Relaxed structures from a DFT study of these cases:
- MoF6 adsorbed on a full inhibitor layer of butylphosphonic acid (bound by BuPO3H2 → PC4H10O3* + ½ H2; 5.6 per nm²) on bare TiN(100)
- the reaction [C4H9O3P]H* + MoF6 → [C4H9O3P]MoF5* + HF at a full inhibitor layer of butylphosphonic acid (bound by BuPO3H2 → PC4H10O3* + ½ H2; 5.6 per nm²) on bare TiN(100)
- the reaction MoF6 → MoF5* + F* at a full inhibitor layer of butylphosphonic acid (bound by BuPO3H2 → PC4H10O3* + ½ H2; 5.6 per nm²) on bare TiN(100)
- MoF6 adsorbed on a full inhibitor layer of butylphosphonic acid (bound by BuPO3H2 → PC4H10O3* + ½ H2; 5.6 per nm²), less one molecule per cell, on bare TiN(100)
- the reaction [C4H9O3P]H* + MoF6 → [C4H9O3P]MoF5* + HF at a full inhibitor layer of butylphosphonic acid (bound by BuPO3H2 → PC4H10O3* + ½ H2; 5.6 per nm²), less one molecule per cell, on bare TiN(100)
- the reaction MoF6 → MoF6* (between the inhibitors) at a full inhibitor layer of butylphosphonic acid (bound by BuPO3H2 → PC4H10O3* + ½ H2; 5.6 per nm²), less one molecule per cell, on bare TiN(100)

They can include metastable forms and reference structures, such as a clean host or a free molecule. Learned potentials proposed many of the starting structures, and made any amorphous part.

A slab (C40F6H100MoN80O30P10Ti80, net moment 0.6 μB), relaxed in r2SCAN+rVV10 with the first 80 atoms held:
347
Lattice="13.3585 0 0 0 13.3585 0 0 0 32.5" pbc="T T F"
N 0 0 6
N 6.679 0 6
Ti 4.676 0.668 6
Ti 11.355 0.668 6
N 2.672 1.336 6
N 9.351 1.336 6
Ti 0.668 2.004 6
Ti 7.347 2.004 6
N 5.343 2.672 6
N 12.023 2.672 6
Ti 3.34 3.34 6
Ti 10.019 3.34 6
N 1.336 4.008 6
N 8.015 4.008 6
Ti 6.011 4.676 6
Ti 12.691 4.676 6
N 4.008 5.343 6
N 10.687 5.343 6
Ti 2.004 6.011 6
Ti 8.683 6.011 6
N 0 6.679 6
N 6.679 6.679 6
Ti 4.676 7.347 6
Ti 11.355 7.347 6
N 2.672 8.015 6
N 9.351 8.015 6
Ti 0.668 8.683 6
Ti 7.347 8.683 6
N 5.343 9.351 6
N 12.023 9.351 6
Ti 3.34 10.019 6
Ti 10.019 10.019 6
N 1.336 10.687 6
N 8.015 10.687 6
Ti 6.011 11.355 6
Ti 12.691 11.355 6
N 4.008 12.023 6
N 10.687 12.023 6
Ti 2.004 12.691 6
Ti 8.683 12.691 6
Ti 0 0 8.112
Ti 6.679 0 8.112
N 4.676 0.668 8.112
N 11.355 0.668 8.112
Ti 2.672 1.336 8.112
Ti 9.351 1.336 8.112
N 0.668 2.004 8.112
N 7.347 2.004 8.112
Ti 5.343 2.672 8.112
Ti 12.023 2.672 8.112
N 3.34 3.34 8.112
N 10.019 3.34 8.112
Ti 1.336 4.008 8.112
Ti 8.015 4.008 8.112
N 6.011 4.676 8.112
N 12.691 4.676 8.112
Ti 4.008 5.343 8.112
Ti 10.687 5.343 8.112
N 2.004 6.011 8.112
N 8.683 6.011 8.112
Ti 0 6.679 8.112
Ti 6.679 6.679 8.112
N 4.676 7.347 8.112
N 11.355 7.347 8.112
Ti 2.672 8.015 8.112
Ti 9.351 8.015 8.112
N 0.668 8.683 8.112
N 7.347 8.683 8.112
Ti 5.343 9.351 8.112
Ti 12.023 9.351 8.112
N 3.34 10.019 8.112
N 10.019 10.019 8.112
Ti 1.336 10.687 8.112
Ti 8.015 10.687 8.112
N 6.011 11.355 8.112
N 12.691 11.355 8.112
Ti 4.008 12.023 8.112
Ti 10.687 12.023 8.112
N 2.004 12.691 8.112
N 8.683 12.691 8.112
Ti 4.675 0.672 10.226
Ti 11.356 0.666 10.22
Ti 0.668 2.008 10.226
Ti 7.349 2.002 10.221
Ti 3.341 3.338 10.221
Ti 10.018 3.344 10.226
Ti 6.011 4.679 10.226
Ti 12.693 4.673 10.221
Ti 2.004 6.014 10.226
Ti 8.684 6.009 10.221
Ti 4.677 7.344 10.221
Ti 11.354 7.35 10.226
Ti 0.67 8.68 10.22
Ti 7.346 8.686 10.226
Ti 3.339 10.022 10.226
Ti 10.02 10.016 10.22
Ti 6.013 11.352 10.22
Ti 12.69 11.358 10.225
Ti 2.005 12.688 10.22
Ti 8.682 12.695 10.226
N 0.002 0.002 10.256
N 6.678 0 10.256
N 2.671 1.335 10.256
N 9.353 1.338 10.257
N 5.346 2.674 10.258
N 12.022 2.671 10.256
N 1.338 4.009 10.258
N 8.014 4.007 10.257
N 4.007 5.343 10.257
N 10.689 5.345 10.257
N -0.001 6.679 10.257
N 6.681 6.681 10.257
N 2.674 8.016 10.257
N 9.35 8.014 10.257
N 5.343 9.35 10.257
N 12.025 9.352 10.256
N 1.335 10.686 10.256
N 8.017 10.688 10.256
N 4.01 12.024 10.256
N 10.686 12.022 10.256
N 4.668 0.686 12.3
N 11.362 0.651 12.28
N 0.661 2.022 12.301
N 7.354 1.987 12.281
N 3.347 3.322 12.282
N 10.012 3.358 12.301
N 6.004 4.694 12.3
N 12.698 4.658 12.281
N 1.997 6.029 12.301
N 8.69 5.994 12.281
N 4.682 7.329 12.28
N 11.347 7.365 12.301
N 0.675 8.665 12.28
N 7.339 8.701 12.301
N 3.332 10.036 12.301
N 10.025 10.001 12.28
N 6.018 11.337 12.279
N 12.682 11.372 12.3
N 2.01 12.672 12.279
N 8.675 12.709 12.3
Ti 6.686 0.002 12.384
Ti 13.357 0.002 12.365
Ti 2.677 1.336 12.385
Ti 9.351 1.339 12.366
Ti 5.343 2.675 12.369
Ti 12.03 2.673 12.385
Ti 1.336 4.01 12.372
Ti 8.021 4.009 12.388
Ti 4.014 5.345 12.389
Ti 10.686 5.346 12.367
Ti 0.007 6.68 12.386
Ti 6.678 6.682 12.369
Ti 2.671 8.017 12.37
Ti 9.356 8.016 12.387
Ti 5.349 9.352 12.388
Ti 12.021 9.353 12.364
Ti 1.341 10.687 12.384
Ti 8.014 10.689 12.365
Ti 4.006 12.024 12.364
Ti 10.692 12.024 12.384
O 2.487 1.198 14.342
O 11.842 2.543 14.344
O 7.831 3.884 14.345
O 3.827 5.216 14.346
O 13.178 6.549 14.345
O 9.166 7.886 14.344
O 5.16 9.214 14.345
O 1.149 10.553 14.342
O 10.502 11.893 14.343
O 6.496 13.227 14.342
O 0.197 0.095 14.426
O 9.556 1.436 14.43
O 5.547 2.776 14.431
O 1.544 4.105 14.434
O 10.891 5.44 14.43
O 6.879 6.778 14.43
O 2.875 8.105 14.432
O 12.221 9.445 14.426
O 8.215 10.788 14.427
O 4.209 12.119 14.423
P 1.304 0.817 15.225
P 10.66 2.161 15.227
P 6.651 3.499 15.232
P 2.65 4.827 15.235
P 11.995 6.167 15.227
P 7.981 7.506 15.228
P 3.976 8.836 15.23
P 13.324 10.173 15.223
P 9.319 11.514 15.225
P 5.312 12.846 15.222
H 8.913 0.255 15.277
H 4.906 1.588 15.276
H 0.904 2.917 15.284
H 10.248 4.259 15.283
H 6.233 5.595 15.292
H 2.233 6.922 15.294
H 11.58 8.264 15.275
H 7.572 9.606 15.273
H 3.568 10.937 15.263
H 12.914 12.271 15.271
O 4.751 0.795 15.87
O 0.75 2.125 15.879
O 10.102 3.468 15.881
O 6.095 4.805 15.891
O 2.091 6.133 15.893
O 11.434 7.476 15.876
O 7.423 8.818 15.873
O 3.413 10.15 15.865
O 12.762 11.482 15.869
O 8.761 12.823 15.875
H 11.323 0.166 16.298
H 7.329 1.504 16.273
H 3.311 2.827 16.28
H 12.653 4.175 16.305
H 8.63 5.516 16.324
H 0.627 8.183 16.307
H 9.972 9.521 16.308
H 5.966 10.851 16.301
H 1.964 12.175 16.287
H 4.628 6.854 16.354
C 11.19 1.198 16.635
C 7.184 2.527 16.628
C 3.178 3.853 16.633
C 12.522 5.208 16.638
C 8.509 6.555 16.643
C 0.488 9.216 16.637
C 9.843 10.555 16.637
C 5.835 11.884 16.633
C 1.827 13.204 16.629
C 4.498 7.896 16.658
H 2.818 0.238 16.866
H 12.185 1.589 16.862
H 8.174 2.924 16.864
H 4.17 4.239 16.876
H 0.159 5.597 16.865
H 9.509 6.941 16.856
H 5.492 8.29 16.88
H 1.48 9.61 16.871
H 10.838 10.944 16.864
H 6.829 12.275 16.861
H 1.266 3.621 17.636
H 9.312 0.889 17.673
H 5.3 2.208 17.658
H 10.637 4.92 17.674
H 6.646 6.259 17.722
H 2.631 7.577 17.712
H 11.958 8.913 17.66
H 7.962 10.257 17.676
H 3.958 11.572 17.671
H 13.304 12.874 17.657
C 10.314 1.259 17.888
C 6.31 2.549 17.885
C 2.293 3.89 17.883
C 11.645 5.276 17.891
C 7.648 6.65 17.906
C 3.615 8.007 17.905
C 12.96 9.282 17.883
C 8.964 10.63 17.889
C 4.956 11.956 17.884
C 0.942 13.256 17.878
H 3.462 9.064 18.146
H 0.826 0.937 18.201
H 10.21 2.3 18.212
H 11.554 6.317 18.216
H 7.534 7.701 18.192
H 12.855 10.325 18.2
H 8.86 11.675 18.2
H 4.841 13.001 18.19
H 6.226 3.573 18.263
H 2.273 4.909 18.285
H 7.08 0.654 18.541
H 2.912 1.931 18.504
H 12.401 3.415 18.648
H 1.743 11.418 18.649
H 8.436 4.837 18.744
H 0.378 7.437 18.664
H 9.736 8.789 18.681
H 5.748 10.127 18.681
H 11.094 12.769 18.654
C 2.822 2.933 18.945
H 4.435 6.257 18.872
C 10.923 0.433 19.017
C 6.909 1.654 18.965
C 12.242 4.438 19.016
C 0.2 8.461 19.019
C 9.57 9.818 19.028
C 5.57 11.154 19.026
C 1.554 12.438 19.01
C 8.285 5.879 19.057
C 4.241 7.311 19.109
H 7.898 2.039 19.235
H 3.831 3.237 19.231
H 9.286 6.283 19.245
H 11.912 0.834 19.261
H 13.237 4.822 19.264
H 5.221 7.758 19.312
H 1.185 8.864 19.271
H 10.562 10.217 19.265
H 6.555 11.568 19.264
H 2.535 12.854 19.264
H 5.06 1.143 19.983
H 0.939 2.535 19.958
H 13.068 11.943 20.044
H 10.393 3.982 20.064
H 11.71 7.985 20.056
H 7.727 9.371 20.083
H 3.725 10.702 20.073
H 9.082 13.316 20.066
C 6.045 1.557 20.21
C 1.952 2.877 20.191
H 6.471 5.485 20.18
H 2.442 6.837 20.229
C 10.063 0.394 20.271
C 11.381 4.403 20.27
C 7.46 5.919 20.332
C 12.688 8.425 20.266
C 8.711 9.801 20.283
C 4.709 11.13 20.28
C 0.686 12.386 20.258
C 3.372 7.398 20.355
H 3.11 8.436 20.578
H 0.516 0.028 20.662
H 9.899 1.397 20.671
H 5.891 2.541 20.651
H 1.877 3.861 20.66
H 11.232 5.406 20.676
H 7.318 6.945 20.681
H 12.519 9.43 20.659
H 8.557 10.812 20.669
H 4.557 12.137 20.674
H 2.378 2.203 20.937
H 6.508 0.925 20.971
H 11.848 3.798 21.049
F 4.541 4.506 21.032
H 1.159 11.791 21.042
H 7.939 5.361 21.138
H 13.157 7.836 21.056
H 9.177 9.211 21.073
H 5.172 10.532 21.066
H 10.537 13.158 21.055
H 3.888 6.992 21.222
F 6.451 3.836 22.73
F 4.116 2.569 22.773
Mo 4.67 4.34 22.919
F 2.89 4.851 23.022
F 5.247 6.106 22.984
F 4.792 4.169 24.761

A slab (C36F6H90MoN80O27P9Ti80), relaxed in r2SCAN+rVV10 with the first 80 atoms held:
329
Lattice="13.3585 0 0 0 13.3585 0 0 0 30" pbc="T T F"
N 0 0 6
N 6.679 0 6
Ti 4.676 0.668 6
Ti 11.355 0.668 6
N 2.672 1.336 6
N 9.351 1.336 6
Ti 0.668 2.004 6
Ti 7.347 2.004 6
N 5.343 2.672 6
N 12.023 2.672 6
Ti 3.34 3.34 6
Ti 10.019 3.34 6
N 1.336 4.008 6
N 8.015 4.008 6
Ti 6.011 4.676 6
Ti 12.691 4.676 6
N 4.008 5.343 6
N 10.687 5.343 6
Ti 2.004 6.011 6
Ti 8.683 6.011 6
N 0 6.679 6
N 6.679 6.679 6
Ti 4.676 7.347 6
Ti 11.355 7.347 6
N 2.672 8.015 6
N 9.351 8.015 6
Ti 0.668 8.683 6
Ti 7.347 8.683 6
N 5.343 9.351 6
N 12.023 9.351 6
Ti 3.34 10.019 6
Ti 10.019 10.019 6
N 1.336 10.687 6
N 8.015 10.687 6
Ti 6.011 11.355 6
Ti 12.691 11.355 6
N 4.008 12.023 6
N 10.687 12.023 6
Ti 2.004 12.691 6
Ti 8.683 12.691 6
Ti 0 0 8.112
Ti 6.679 0 8.112
N 4.676 0.668 8.112
N 11.355 0.668 8.112
Ti 2.672 1.336 8.112
Ti 9.351 1.336 8.112
N 0.668 2.004 8.112
N 7.347 2.004 8.112
Ti 5.343 2.672 8.112
Ti 12.023 2.672 8.112
N 3.34 3.34 8.112
N 10.019 3.34 8.112
Ti 1.336 4.008 8.112
Ti 8.015 4.008 8.112
N 6.011 4.676 8.112
N 12.691 4.676 8.112
Ti 4.008 5.343 8.112
Ti 10.687 5.343 8.112
N 2.004 6.011 8.112
N 8.683 6.011 8.112
Ti 0 6.679 8.112
Ti 6.679 6.679 8.112
N 4.676 7.347 8.112
N 11.355 7.347 8.112
Ti 2.672 8.015 8.112
Ti 9.351 8.015 8.112
N 0.668 8.683 8.112
N 7.347 8.683 8.112
Ti 5.343 9.351 8.112
Ti 12.023 9.351 8.112
N 3.34 10.019 8.112
N 10.019 10.019 8.112
Ti 1.336 10.687 8.112
Ti 8.015 10.687 8.112
N 6.011 11.355 8.112
N 12.691 11.355 8.112
Ti 4.008 12.023 8.112
Ti 10.687 12.023 8.112
N 2.004 12.691 8.112
N 8.683 12.691 8.112
Ti 4.677 0.673 10.228
Ti 11.355 0.661 10.225
Ti 0.665 2.008 10.23
Ti 7.353 2.005 10.223
Ti 3.338 3.335 10.223
Ti 10.02 3.34 10.222
Ti 6.002 4.658 10.22
Ti 12.685 4.674 10.225
N 10.689 5.345 10.25
Ti 1.994 6.014 10.234
Ti 8.694 5.985 10.211
N 6.679 6.68 10.233
Ti 11.376 7.346 10.221
Ti 4.657 7.351 10.216
N 9.351 8.015 10.235
Ti 0.676 8.681 10.226
Ti 7.333 8.713 10.217
Ti 3.349 10.022 10.236
Ti 10.026 10.039 10.214
Ti 6.012 11.352 10.223
Ti 12.692 11.36 10.231
Ti 2.009 12.689 10.225
Ti 8.679 12.685 10.229
N 0.004 0.002 10.261
N 6.68 0 10.26
N 2.67 1.336 10.259
N 9.352 1.334 10.261
N 5.344 2.668 10.259
N 12.021 2.669 10.261
N 1.334 4.01 10.259
N 8.013 4.004 10.252
N 4.002 5.343 10.25
N 0.001 6.678 10.262
N 2.67 8.018 10.26
N 5.34 9.35 10.258
N 12.027 9.354 10.253
N 1.339 10.686 10.258
N 8.017 10.69 10.263
N 4.011 12.025 10.266
N 10.687 12.027 10.26
Ti 6.683 6.68 12.211
Ti 9.345 8.012 12.211
N 11.362 0.649 12.285
N 4.671 0.693 12.291
N 0.656 2.023 12.304
N 7.354 1.989 12.285
N 3.345 3.328 12.289
N 10.008 3.355 12.29
N 6.003 4.7 12.298
N 12.691 4.662 12.288
Ti 4.002 5.341 12.346
N 1.993 6.03 12.318
N 8.674 6.026 12.329
N 4.692 7.325 12.282
N 11.331 7.369 12.296
N 0.674 8.667 12.292
N 7.358 8.668 12.342
N 3.341 10.032 12.321
N 10.025 9.992 12.278
N 6.024 11.33 12.277
N 12.69 11.371 12.313
N 2.014 12.675 12.286
N 8.676 12.704 12.301
Ti 0 0.001 12.373
Ti 6.693 0.001 12.397
Ti 2.679 1.343 12.388
Ti 9.348 1.341 12.379
Ti 5.351 2.684 12.377
Ti 12.025 2.673 12.398
Ti 1.328 4.018 12.366
Ti 8.021 4.022 12.386
Ti 10.668 5.348 12.362
Ti 13.349 6.686 12.403
Ti 2.682 8.01 12.372
Ti 5.362 9.341 12.399
Ti 12.028 9.359 12.35
Ti 1.342 10.683 12.359
Ti 8.011 10.664 12.421
Ti 4.005 12.021 12.411
Ti 10.689 12.017 12.401
O 7.864 3.919 14.338
O 6.513 13.23 14.338
O 0.211 0.092 14.446
O 2.48 1.236 14.352
O 9.542 1.425 14.425
O 11.82 2.541 14.35
O 5.562 2.822 14.435
O 1.518 4.125 14.437
O 3.817 5.217 14.391
O 10.806 5.411 14.396
O 13.063 6.609 14.366
O 2.942 8.06 14.443
O 5.23 9.173 14.383
O 12.233 9.478 14.422
O 1.19 10.536 14.402
O 8.227 10.717 14.398
O 10.5 11.862 14.352
O 4.214 12.167 14.371
P 1.304 0.844 15.236
P 10.637 2.151 15.235
P 6.646 3.62 15.203
H 5.173 5.162 15.155
P 11.827 6.246 15.189
H 11.492 8.358 15.178
P 4.025 8.82 15.245
H 2.64 10.444 15.223
P 9.298 11.45 15.21
P 5.307 12.842 15.201
H 8.871 0.189 15.276
H 4.947 1.595 15.288
H 0.839 2.932 15.288
H 10.126 4.231 15.304
P 2.594 4.854 15.254
H 2.25 6.961 15.283
P 13.321 10.174 15.253
H 12.935 12.28 15.305
O 11.096 7.559 15.644
O 6.026 4.993 15.656
O 3.334 10.094 15.839
O 4.775 0.799 15.867
O 0.719 2.143 15.887
O 10.076 3.442 15.909
O 2.036 6.172 15.873
O 12.782 11.486 15.903
O 8.739 12.758 15.869
H 5.976 10.837 16.232
H 11.279 0.148 16.305
H 7.431 1.743 16.31
H 3.266 2.873 16.347
H 12.584 4.362 16.322
H 0.571 8.146 16.282
H 9.933 9.442 16.275
H 2.03 12.242 16.333
H 4.827 6.929 16.43
C 11.152 1.18 16.641
C 0.435 9.167 16.65
C 9.797 10.471 16.612
C 5.818 11.856 16.597
C 7.163 2.746 16.664
C 3.121 3.907 16.672
C 12.37 5.385 16.653
C 4.594 7.96 16.706
C 1.846 13.268 16.658
H 6.803 12.255 16.846
H 2.825 0.334 16.896
H 12.145 1.566 16.886
H 4.11 4.302 16.927
H 13.34 5.836 16.883
H 1.426 9.528 16.937
H 10.779 10.861 16.89
H 8.09 3.23 16.973
H 5.562 8.41 16.955
H 9.249 0.892 17.639
H 5.239 2.268 17.558
H 2.676 7.603 17.643
H 11.9 8.778 17.642
H 7.915 10.023 17.587
H 3.937 11.495 17.609
H 1.224 3.617 17.678
H 10.495 4.989 17.693
H 13.305 12.945 17.662
C 8.865 10.51 17.825
C 4.923 11.899 17.838
C 10.25 1.254 17.876
C 6.207 2.672 17.853
C 2.225 3.983 17.91
C 11.494 5.369 17.908
C 3.653 8.009 17.914
C 12.879 9.199 17.878
C 0.948 13.307 17.897
H 8.639 11.55 18.081
H 4.783 12.94 18.145
H 0.842 0.984 18.237
H 10.145 2.296 18.194
H 6.043 3.676 18.247
H 2.122 5.028 18.219
H 3.494 9.052 18.208
H 12.717 10.237 18.184
H 11.368 6.387 18.289
H 7.001 0.793 18.521
H 12.356 3.504 18.513
F 7.32 7.015 18.617
H 1.696 11.437 18.643
H 2.997 2.144 18.704
H 4.47 6.208 18.743
H 0.349 7.396 18.704
H 5.756 10.091 18.658
H 10.997 12.757 18.661
F 8.427 4.665 18.838
H 9.72 8.779 18.766
C 6.799 1.786 18.946
C 10.825 0.423 19.017
C 12.172 4.492 18.96
C 0.149 8.425 19.031
C 9.507 9.821 19.023
C 5.545 11.115 18.989
C 1.535 12.457 19.018
C 2.815 3.168 19.055
C 4.221 7.219 19.084
H 7.768 2.196 19.244
H 13.164 4.907 19.174
H 10.475 10.296 19.223
H 6.516 11.554 19.235
H 11.81 0.82 19.286
H 3.795 3.575 19.32
H 1.128 8.861 19.258
H 2.527 12.84 19.278
H 5.17 7.667 19.39
H 4.937 1.216 19.909
F 6.119 5.065 20.042
H 2.343 6.655 20.025
H 3.707 10.611 20.031
H 13.035 11.985 20.037
H 8.952 13.325 20.009
H 0.949 2.69 20.06
H 10.424 3.875 20.086
Mo 7.784 5.928 20.074
F 9.445 6.787 20.127
H 11.679 7.939 20.106
H 7.687 9.38 20.115
C 9.929 0.395 20.246
C 5.907 1.647 20.17
C 4.677 11.072 20.238
C 1.923 3.133 20.287
C 11.404 4.322 20.259
C 3.29 7.137 20.283
C 12.649 8.407 20.287
C 8.649 9.869 20.277
C 0.659 12.41 20.261
H 9.761 1.402 20.635
H 5.728 2.619 20.634
H 12.465 9.421 20.649
H 8.459 10.9 20.587
H 4.49 12.077 20.625
H 0.499 0.052 20.669
H 1.744 4.139 20.673
H 3.057 8.131 20.675
H 11.239 5.28 20.754
H 6.369 0.998 20.919
H 11.951 3.676 20.95
H 5.159 10.493 21.028
H 1.116 11.801 21.043
H 10.371 13.155 21.045
H 2.381 2.549 21.087
H 3.754 6.563 21.087
H 13.142 7.854 21.089
H 9.138 9.352 21.104
F 7.063 7.178 21.248
F 8.322 4.824 21.465
